Relaxed structures: amorphous La0.5Ti0.5O1.07N0.46 on 4H-SiC

The learned potential PET-MAD made the insulator by melting and quenching. DFT then relaxed each cell, the stacks only partly.

A periodic stack with two interfaces, and hydrogen caps where the channel is cut (C120H24La19N21O47Si120Ti19), relaxed in r2SCAN:
370
Lattice="9.2284 5.328 0 -9.2284 5.328 0 0 0 45.1308" pbc="T T T"
Si -6.119 5.336 0.011
Si 0.011 5.29 -0.003
Si 3.068 5.342 -0.001
Si -1.57 2.699 0.098
Si 1.572 2.68 0.052
Si 1.565 8.008 0.065
Si 4.589 8 0.127
C 7.691 4.463 0.536
C 0.005 1.806 0.602
C -7.685 4.472 0.611
C 4.621 4.456 0.568
C -6.121 7.111 0.599
C -3.062 7.127 0.564
C 0.018 7.094 0.598
C -3.082 1.791 0.686
C 1.552 4.444 0.654
C -4.599 4.462 0.659
C -1.534 4.462 0.655
C 3.064 7.092 0.685
Si 0.002 1.779 2.513
Si -7.691 4.448 2.508
Si -4.609 4.447 2.527
Si -1.538 4.447 2.527
Si 1.541 4.442 2.526
Si 4.619 4.439 2.484
Si 7.686 4.443 2.473
Si -6.14 7.104 2.503
Si -3.077 7.112 2.479
Si 0.001 7.099 2.504
Si 3.072 7.095 2.546
Si 6.15 7.102 2.546
C -1.538 0.888 3.142
C 1.538 0.888 3.142
C -6.152 3.552 3.142
C -3.076 3.552 3.142
C 0 3.552 3.142
C 3.076 3.552 3.142
C 6.152 3.552 3.142
C -4.614 6.216 3.142
C -1.538 6.216 3.142
C 1.538 6.216 3.142
C 4.614 6.216 3.142
C 0 8.88 3.142
Si -1.538 0.888 5.036
Si 1.538 0.888 5.036
Si -6.152 3.552 5.036
Si -3.076 3.552 5.036
Si 0 3.552 5.036
Si 3.076 3.552 5.036
Si 6.152 3.552 5.036
Si -4.614 6.216 5.036
Si -1.538 6.216 5.036
Si 1.538 6.216 5.036
Si 4.614 6.216 5.036
Si 0 8.88 5.036
C -3.076 1.776 5.666
C 0 1.776 5.666
C 3.076 1.776 5.666
C -7.69 4.44 5.666
C -4.614 4.44 5.666
C -1.538 4.44 5.666
C 1.538 4.44 5.666
C 4.614 4.44 5.666
C 7.69 4.44 5.666
C -3.076 7.104 5.666
C 0 7.104 5.666
C 3.076 7.104 5.666
Si -3.076 1.776 7.554
Si 0 1.776 7.554
Si 3.076 1.776 7.554
Si -7.69 4.44 7.554
Si -4.614 4.44 7.554
Si -1.538 4.44 7.554
Si 1.538 4.44 7.554
Si 4.614 4.44 7.554
Si 7.69 4.44 7.554
Si -3.076 7.104 7.554
Si 0 7.104 7.554
Si 3.076 7.104 7.554
C 0 0 8.178
C -4.614 2.664 8.178
C -1.538 2.664 8.178
C 1.538 2.664 8.178
C 4.614 2.664 8.178
C -6.152 5.328 8.178
C -3.076 5.328 8.178
C 0 5.328 8.178
C 3.076 5.328 8.178
C 6.152 5.328 8.178
C -1.538 7.992 8.178
C 1.538 7.992 8.178
Si 0 0 10.071
Si -4.614 2.664 10.071
Si -1.538 2.664 10.071
Si 1.538 2.664 10.071
Si 4.614 2.664 10.071
Si -6.152 5.328 10.071
Si -3.076 5.328 10.071
Si 0 5.328 10.071
Si 3.076 5.328 10.071
Si 6.152 5.328 10.071
Si -1.538 7.992 10.071
Si 1.538 7.992 10.071
C -3.076 1.776 10.702
C 0 1.776 10.702
C 3.076 1.776 10.702
C -7.69 4.44 10.702
C -4.614 4.44 10.702
C -1.538 4.44 10.702
C 1.538 4.44 10.702
C 4.614 4.44 10.702
C 7.69 4.44 10.702
C -3.076 7.104 10.702
C 0 7.104 10.702
C 3.076 7.104 10.702
H -3.076 1.776 11.772
H 0 1.776 11.772
H 3.076 1.776 11.772
H -7.69 4.44 11.772
H -4.614 4.44 11.772
H -1.538 4.44 11.772
H 1.538 4.44 11.772
H 4.614 4.44 11.772
H 7.69 4.44 11.772
H -3.076 7.104 11.772
H 0 7.104 11.772
H 3.076 7.104 11.772
H -3.076 1.776 15.632
H 0 1.776 15.632
H 3.076 1.776 15.632
H -7.69 4.44 15.632
H -4.614 4.44 15.632
H -1.538 4.44 15.632
H 1.538 4.44 15.632
H 4.614 4.44 15.632
H 7.69 4.44 15.632
H -3.076 7.104 15.632
H 0 7.104 15.632
H 3.076 7.104 15.632
C -3.076 1.776 16.702
C 0 1.776 16.702
C 3.076 1.776 16.702
C -7.69 4.44 16.702
C -4.614 4.44 16.702
C -1.538 4.44 16.702
C 1.538 4.44 16.702
C 4.614 4.44 16.702
C 7.69 4.44 16.702
C -3.076 7.104 16.702
C 0 7.104 16.702
C 3.076 7.104 16.702
Si 0 0 17.333
Si -4.614 2.664 17.333
Si -1.538 2.664 17.333
Si 1.538 2.664 17.333
Si 4.614 2.664 17.333
Si -6.152 5.328 17.333
Si -3.076 5.328 17.333
Si 0 5.328 17.333
Si 3.076 5.328 17.333
Si 6.152 5.328 17.333
Si -1.538 7.992 17.333
Si 1.538 7.992 17.333
C 0 0 19.227
C -4.614 2.664 19.227
C -1.538 2.664 19.227
C 1.538 2.664 19.227
C 4.614 2.664 19.227
C -6.152 5.328 19.227
C -3.076 5.328 19.227
C 0 5.328 19.227
C 3.076 5.328 19.227
C 6.152 5.328 19.227
C -1.538 7.992 19.227
C 1.538 7.992 19.227
Si -3.076 1.776 19.85
Si 0 1.776 19.85
Si 3.076 1.776 19.85
Si -7.69 4.44 19.85
Si -4.614 4.44 19.85
Si -1.538 4.44 19.85
Si 1.538 4.44 19.85
Si 4.614 4.44 19.85
Si 7.69 4.44 19.85
Si -3.076 7.104 19.85
Si 0 7.104 19.85
Si 3.076 7.104 19.85
C -3.076 1.776 21.738
C 0 1.776 21.738
C 3.076 1.776 21.738
C -7.69 4.44 21.738
C -4.614 4.44 21.738
C -1.538 4.44 21.738
C 1.538 4.44 21.738
C 4.614 4.44 21.738
C 7.69 4.44 21.738
C -3.076 7.104 21.738
C 0 7.104 21.738
C 3.076 7.104 21.738
Si -1.538 0.888 22.369
Si 1.538 0.888 22.369
Si -6.152 3.552 22.369
Si -3.076 3.552 22.369
Si 0 3.552 22.369
Si 3.076 3.552 22.369
Si 6.152 3.552 22.369
Si -4.614 6.216 22.369
Si -1.538 6.216 22.369
Si 1.538 6.216 22.369
Si 4.614 6.216 22.369
Si 0 8.88 22.369
C -1.538 0.888 24.262
C 1.538 0.888 24.262
C -6.152 3.552 24.262
C -3.076 3.552 24.262
C 0 3.552 24.262
C 3.076 3.552 24.262
C 6.152 3.552 24.262
C -4.614 6.216 24.262
C -1.538 6.216 24.262
C 1.538 6.216 24.262
C 4.614 6.216 24.262
C 0 8.88 24.262
Si -3.081 1.782 24.897
Si -0.001 1.769 24.926
Si -4.618 4.437 24.898
Si -1.545 4.433 24.888
Si 1.535 4.445 24.896
Si 4.623 4.436 24.871
Si -6.155 7.098 24.908
Si -3.082 7.098 24.872
Si -0.007 7.104 24.894
Si 3.086 7.102 24.891
Si -1.542 9.761 24.881
Si 1.544 9.755 24.897
C 4.641 4.419 26.736
C -3.106 7.073 26.74
C -3.092 1.792 26.785
C -4.628 4.433 26.786
C -1.563 4.414 26.777
C 1.524 4.458 26.798
C -6.167 7.087 26.819
C -0.033 7.096 26.784
C 3.106 7.078 26.775
C -1.557 9.738 26.758
C 1.554 9.71 26.782
C -0.002 1.741 26.879
Si 3.123 5.302 27.343
Si -1.572 2.652 27.446
Si 1.555 2.69 27.442
Si -3.101 5.316 27.373
Si -0.06 5.326 27.395
Si 6.171 5.348 27.378
Si 1.558 7.907 27.404
Si -4.615 7.978 27.378
Si -1.606 7.962 27.386
Si 0 10.542 27.382
Si -4.627 2.677 27.471
Si -6.164 5.29 27.45
O 4.714 2.731 29.02
O 3.3 5.158 28.982
O -0.241 5.303 29.04
O -3.103 5.371 29.046
O 1.604 7.651 29.012
O -1.791 7.881 29.024
O 0.007 10.266 29.003
O -1.658 2.702 29.114
O -4.624 2.808 29.114
O 1.589 2.843 29.079
O -6.163 5.193 29.091
N 6.188 5.493 29.1
Ti 4.906 4.579 29.94
Ti -3.198 6.98 30.316
La 0.407 1.361 30.355
Ti -5.08 4.327 30.428
Ti -1.775 4.473 30.404
La 0.039 8.266 30.424
La 1.503 4.968 30.458
Ti 6.197 7.063 30.498
N -3.274 3.623 31.226
O -4.611 6.066 31.222
O -0.288 3.698 31.268
N -1.828 6.199 31.332
O -3.584 8.568 31.315
N 4.822 5.852 31.354
N -1.648 1.221 31.62
N -6.143 3.897 31.943
O 1.132 6.736 31.917
N 1.587 1.178 32.623
O 0.04 9.32 32.64
La 3.64 2.502 32.715
La 6.814 4.74 32.802
La 3.285 6.893 32.883
O 1.769 4.191 33.117
Ti -7.492 4.735 33.101
La -0.347 2.609 33.377
La -3.747 4.625 33.448
La -0.541 6.606 33.558
O -1.478 4.481 34.2
O -4.47 6.717 34.218
N 4.058 4.804 34.469
O 4.806 7.687 34.557
O -1.904 8.306 34.826
O -6.881 4.55 34.887
Ti 2.033 4.578 34.905
N 7.121 5.911 34.941
N 1.258 6.217 35.113
O 0.901 3.094 35.527
Ti 5.078 5.942 35.465
Ti 7.457 4.417 35.975
O -3.4 4.829 36.108
La -3.768 7.156 36.424
La -5.222 3.571 36.584
La 1.369 0.859 36.663
La -1.377 3.701 36.691
O -0.128 9.725 36.733
O 3.836 6.522 36.762
O 5.805 4.503 36.88
La 0.799 7.476 37.206
O -5.788 6.699 37.486
N -1.593 7.377 37.899
O -0.005 5.148 37.959
N -2.709 2.082 38.13
O -7.116 4.128 38.103
O 2.69 3.884 38.16
O 0.101 1.986 38.481
La 4.422 5.598 38.688
O 4.143 8.197 38.904
Ti -1.455 1.333 39.172
Ti 3.324 2.381 39.202
N -2.82 4.884 39.167
Ti -2.323 8.425 39.214
Ti 1.393 4.665 39.347
Ti -1.295 5.812 39.276
O 2.118 6.278 39.347
N 5.05 2.942 39.396
O 7.496 4.825 39.603
Ti -3.435 3.256 39.765
Ti -6.26 4.15 39.776
O -5.986 5.979 40.123
N -0.121 5.008 40.574
O -1.693 7.362 40.617
N 2.365 3.476 40.763
N -2.192 2.044 40.867
O 1.88 8.785 41.057
N -4.637 3.806 41.218
La -3.948 6.234 41.699
La -0.064 3.141 41.954
La 0.416 6.862 42.003
La 7.686 4.557 42.137
Ti -3.238 2.086 42.622
Ti -6.007 3.627 42.59
Ti 3.085 3.639 42.569
N 4.53 2.721 43.248
N 6.103 5.687 43.321
O 0.017 0.16 43.424
O -1.349 7.964 43.423
O 1.688 2.765 43.52
O 0.038 5.143 43.49
O -6.021 5.237 43.468
O -3.031 5.324 43.483
O 2.966 5.258 43.464
O -1.749 2.753 43.574
O 1.712 8.049 43.558
N 4.457 7.958 43.558
Si 4.636 2.683 45.002
Si 0.018 0.045 45.06
Si -3.058 5.336 45.097
Si 6.127 5.394 45.057
Si -1.503 7.986 45.072

A periodic stack with two interfaces, and hydrogen caps where the channel is cut (C120H24La19N21O47Si120Ti19), relaxed in r2SCAN:
370
Lattice="9.2284 5.328 0 -9.2284 5.328 0 0 0 45.6553" pbc="T T T"
Si -0.012 5.153 0.029
Si -4.611 7.976 0.009
Si 1.609 2.627 0.077
Si -3.038 5.344 0.055
Si -1.506 2.694 0.276
C 3.088 7.107 0.517
C -3.059 1.77 0.56
C 0.019 1.758 0.612
C -7.67 4.449 0.594
C -4.591 4.449 0.608
C 4.611 4.441 0.615
C 0.024 7.038 0.552
C -3.057 7.113 0.648
C -1.537 9.746 0.601
C 1.564 4.402 0.676
C -6.118 7.074 0.682
C -1.562 4.434 0.766
Si 0.005 1.769 2.54
Si -7.684 4.439 2.487
Si -4.616 4.444 2.497
Si 1.549 4.438 2.534
Si 4.612 4.437 2.496
Si -6.141 7.097 2.529
Si -3.075 7.109 2.517
Si 0.008 7.089 2.481
Si 3.075 7.107 2.465
Si 6.151 7.103 2.516
Si -1.541 9.756 2.494
Si -1.546 4.444 2.599
C -1.538 0.888 3.142
C 1.538 0.888 3.142
C -6.152 3.552 3.142
C -3.076 3.552 3.142
C 0 3.552 3.142
C 3.076 3.552 3.142
C 6.152 3.552 3.142
C -4.614 6.216 3.142
C -1.538 6.216 3.142
C 1.538 6.216 3.142
C 4.614 6.216 3.142
C 0 8.88 3.142
Si -1.538 0.888 5.036
Si 1.538 0.888 5.036
Si -6.152 3.552 5.036
Si -3.076 3.552 5.036
Si 0 3.552 5.036
Si 3.076 3.552 5.036
Si 6.152 3.552 5.036
Si -4.614 6.216 5.036
Si -1.538 6.216 5.036
Si 1.538 6.216 5.036
Si 4.614 6.216 5.036
Si 0 8.88 5.036
C -3.076 1.776 5.666
C 0 1.776 5.666
C 3.076 1.776 5.666
C -7.69 4.44 5.666
C -4.614 4.44 5.666
C -1.538 4.44 5.666
C 1.538 4.44 5.666
C 4.614 4.44 5.666
C 7.69 4.44 5.666
C -3.076 7.104 5.666
C 0 7.104 5.666
C 3.076 7.104 5.666
Si -3.076 1.776 7.554
Si 0 1.776 7.554
Si 3.076 1.776 7.554
Si -7.69 4.44 7.554
Si -4.614 4.44 7.554
Si -1.538 4.44 7.554
Si 1.538 4.44 7.554
Si 4.614 4.44 7.554
Si 7.69 4.44 7.554
Si -3.076 7.104 7.554
Si 0 7.104 7.554
Si 3.076 7.104 7.554
C 0 0 8.178
C -4.614 2.664 8.178
C -1.538 2.664 8.178
C 1.538 2.664 8.178
C 4.614 2.664 8.178
C -6.152 5.328 8.178
C -3.076 5.328 8.178
C 0 5.328 8.178
C 3.076 5.328 8.178
C 6.152 5.328 8.178
C -1.538 7.992 8.178
C 1.538 7.992 8.178
Si 0 0 10.071
Si -4.614 2.664 10.071
Si -1.538 2.664 10.071
Si 1.538 2.664 10.071
Si 4.614 2.664 10.071
Si -6.152 5.328 10.071
Si -3.076 5.328 10.071
Si 0 5.328 10.071
Si 3.076 5.328 10.071
Si 6.152 5.328 10.071
Si -1.538 7.992 10.071
Si 1.538 7.992 10.071
C -3.076 1.776 10.702
C 0 1.776 10.702
C 3.076 1.776 10.702
C -7.69 4.44 10.702
C -4.614 4.44 10.702
C -1.538 4.44 10.702
C 1.538 4.44 10.702
C 4.614 4.44 10.702
C 7.69 4.44 10.702
C -3.076 7.104 10.702
C 0 7.104 10.702
C 3.076 7.104 10.702
H -3.076 1.776 11.772
H 0 1.776 11.772
H 3.076 1.776 11.772
H -7.69 4.44 11.772
H -4.614 4.44 11.772
H -1.538 4.44 11.772
H 1.538 4.44 11.772
H 4.614 4.44 11.772
H 7.69 4.44 11.772
H -3.076 7.104 11.772
H 0 7.104 11.772
H 3.076 7.104 11.772
H -3.076 1.776 15.632
H 0 1.776 15.632
H 3.076 1.776 15.632
H -7.69 4.44 15.632
H -4.614 4.44 15.632
H -1.538 4.44 15.632
H 1.538 4.44 15.632
H 4.614 4.44 15.632
H 7.69 4.44 15.632
H -3.076 7.104 15.632
H 0 7.104 15.632
H 3.076 7.104 15.632
C -3.076 1.776 16.702
C 0 1.776 16.702
C 3.076 1.776 16.702
C -7.69 4.44 16.702
C -4.614 4.44 16.702
C -1.538 4.44 16.702
C 1.538 4.44 16.702
C 4.614 4.44 16.702
C 7.69 4.44 16.702
C -3.076 7.104 16.702
C 0 7.104 16.702
C 3.076 7.104 16.702
Si 0 0 17.333
Si -4.614 2.664 17.333
Si -1.538 2.664 17.333
Si 1.538 2.664 17.333
Si 4.614 2.664 17.333
Si -6.152 5.328 17.333
Si -3.076 5.328 17.333
Si 0 5.328 17.333
Si 3.076 5.328 17.333
Si 6.152 5.328 17.333
Si -1.538 7.992 17.333
Si 1.538 7.992 17.333
C 0 0 19.227
C -4.614 2.664 19.227
C -1.538 2.664 19.227
C 1.538 2.664 19.227
C 4.614 2.664 19.227
C -6.152 5.328 19.227
C -3.076 5.328 19.227
C 0 5.328 19.227
C 3.076 5.328 19.227
C 6.152 5.328 19.227
C -1.538 7.992 19.227
C 1.538 7.992 19.227
Si -3.076 1.776 19.85
Si 0 1.776 19.85
Si 3.076 1.776 19.85
Si -7.69 4.44 19.85
Si -4.614 4.44 19.85
Si -1.538 4.44 19.85
Si 1.538 4.44 19.85
Si 4.614 4.44 19.85
Si 7.69 4.44 19.85
Si -3.076 7.104 19.85
Si 0 7.104 19.85
Si 3.076 7.104 19.85
C -3.076 1.776 21.738
C 0 1.776 21.738
C 3.076 1.776 21.738
C -7.69 4.44 21.738
C -4.614 4.44 21.738
C -1.538 4.44 21.738
C 1.538 4.44 21.738
C 4.614 4.44 21.738
C 7.69 4.44 21.738
C -3.076 7.104 21.738
C 0 7.104 21.738
C 3.076 7.104 21.738
Si -1.538 0.888 22.369
Si 1.538 0.888 22.369
Si -6.152 3.552 22.369
Si -3.076 3.552 22.369
Si 0 3.552 22.369
Si 3.076 3.552 22.369
Si 6.152 3.552 22.369
Si -4.614 6.216 22.369
Si -1.538 6.216 22.369
Si 1.538 6.216 22.369
Si 4.614 6.216 22.369
Si 0 8.88 22.369
C -1.538 0.888 24.262
C 1.538 0.888 24.262
C -6.152 3.552 24.262
C -3.076 3.552 24.262
C 0 3.552 24.262
C 3.076 3.552 24.262
C 6.152 3.552 24.262
C -4.614 6.216 24.262
C -1.538 6.216 24.262
C 1.538 6.216 24.262
C 4.614 6.216 24.262
C 0 8.88 24.262
Si 0.001 1.776 24.913
Si 3.069 1.785 24.922
Si -7.696 4.447 24.901
Si -4.614 4.441 24.859
Si -1.53 4.439 24.892
Si 1.536 4.439 24.898
Si 4.611 4.436 24.909
Si 7.685 4.436 24.892
Si -3.077 7.109 24.903
Si -0.003 7.109 24.888
Si 3.067 7.104 24.85
Si 6.155 7.097 24.861
C -4.615 4.438 26.735
C 3.044 7.12 26.704
C 6.147 7.088 26.729
C -0.021 1.781 26.818
C 3.049 1.802 26.828
C -1.524 4.44 26.79
C 4.593 4.447 26.813
C 7.664 4.433 26.782
C -7.708 4.471 26.81
C 1.526 4.457 26.789
C -3.084 7.112 26.8
C -0.013 7.132 26.77
Si -3.068 5.329 27.334
Si 4.597 7.956 27.251
Si -1.574 2.651 27.409
Si 6.133 5.327 27.382
Si 9.175 5.333 27.435
Si -6.142 5.351 27.363
Si 0.009 5.372 27.404
Si 3.053 5.371 27.357
Si -1.55 7.994 27.419
Si 1.529 8.013 27.398
Si 1.495 2.698 27.497
Si 4.601 2.661 27.539
O -1.737 2.601 29.038
O -5.966 5.247 29.012
O -3.123 5.216 28.985
O 0.007 5.526 29.046
O 3.007 5.573 29.005
N 4.577 7.852 28.986
O 1.387 2.838 29.129
O 9.026 5.257 29.074
O 6.207 5.388 29.057
O -1.491 8.012 29.104
N 1.564 7.967 29.12
N -4.597 7.968 29.219
Ti -4.538 4.138 29.767
Ti 2.953 7.163 30.159
Ti 5.981 6.965 30.326
Ti 0.074 7.209 30.266
Ti 7.484 4.518 30.367
La 3.195 3.777 30.524
La -0.712 3.875 30.683
La -7.716 5.197 30.673
La -3.238 6.85 30.771
O -3.25 3.561 31.056
O -5.825 3.67 31.131
O -0.254 8.878 31.225
O -1.058 6.138 31.278
N 7.273 6.083 31.352
N 4.502 6.301 31.404
O 1.603 6.764 31.377
O 2.231 1.896 31.65
N 6.3 3.692 31.762
Ti 5.799 5.269 32.574
O 1.748 4.254 32.672
O -4.371 5.876 32.655
Ti -4.701 4.06 32.814
O -0.521 2.762 32.943
O -8.46 5.385 32.978
Ti 1.321 2.539 33.086
La 2.63 6.236 33.538
O 4.367 4.621 33.741
La -0.734 9.071 33.733
N -3.559 3.097 33.895
N -6.118 3.935 34.07
Ti -1.757 3.436 34.25
O 6.772 5.291 34.245
O -1.542 5.187 34.306
Ti -7.377 5.334 34.427
La -4.701 7.505 34.445
N 2.192 1.894 34.653
Ti 5.267 5.375 35.538
N 0.057 7.488 35.647
N 3.756 6.435 35.654
N 0.521 10.326 35.666
O -4.098 5.821 35.928
O -1.602 3.151 36.044
La -4.712 3.395 35.992
O 5.099 3.676 36.275
La -1.239 5.578 36.549
Ti 0.401 8.859 36.816
O 0.844 4.354 36.885
La 0.682 2.013 36.952
O 6.025 5.886 37.213
La 2.144 6.07 37.412
Ti -4.399 6.164 37.739
O 2.035 8.508 37.664
Ti 6.239 4.073 37.876
O -1.09 9.23 37.952
N -6.032 6.869 38.074
O -2.865 7.193 38.088
O -4.46 4.377 38.284
O 0.082 6.305 38.899
O 0.491 1.197 39.055
La 5.144 7.144 39.401
N 5.639 4.216 39.56
La -6.783 4.764 39.6
La 3.26 3.194 39.841
N 2.88 5.92 39.876
La -1.429 7.862 39.931
Ti 1.179 6.378 40.407
O -2.591 2.323 40.777
O -5.294 3.355 40.925
O 1.088 8.21 40.912
La -0.451 1.562 41.039
N -5.271 6.833 41.373
N 1.569 3.01 41.629
O -1.098 9.689 41.618
N -2.098 6.339 41.662
N -7.751 5.455 41.774
La -3.997 4.865 42.217
N 0.774 5.883 42.17
La 5.954 3.535 42.541
Ti 0.485 9.488 42.549
Ti 2.569 1.501 42.589
La 3.117 7.221 42.559
Ti 1.346 4.277 43.03
Ti -1.043 6.142 43.09
O -4.53 2.825 43.947
O 1.464 8.203 43.919
O 2.887 5.189 43.963
O 6.069 5.267 43.971
O -5.981 5.462 43.962
O -1.448 7.864 43.98
O -0.03 10.592 44.013
O 1.739 2.595 44.126
N -0.247 4.533 44.084
O -2.754 5.389 44.113
O -4.62 7.945 44.051
Si -4.582 2.709 45.571
Si -6.107 5.348 45.588
Si 3.066 5.285 45.621
Si 6.147 5.297 45.581
Si -1.515 7.96 45.647
Si 1.526 8.023 45.576
Si -0.003 10.624 45.625
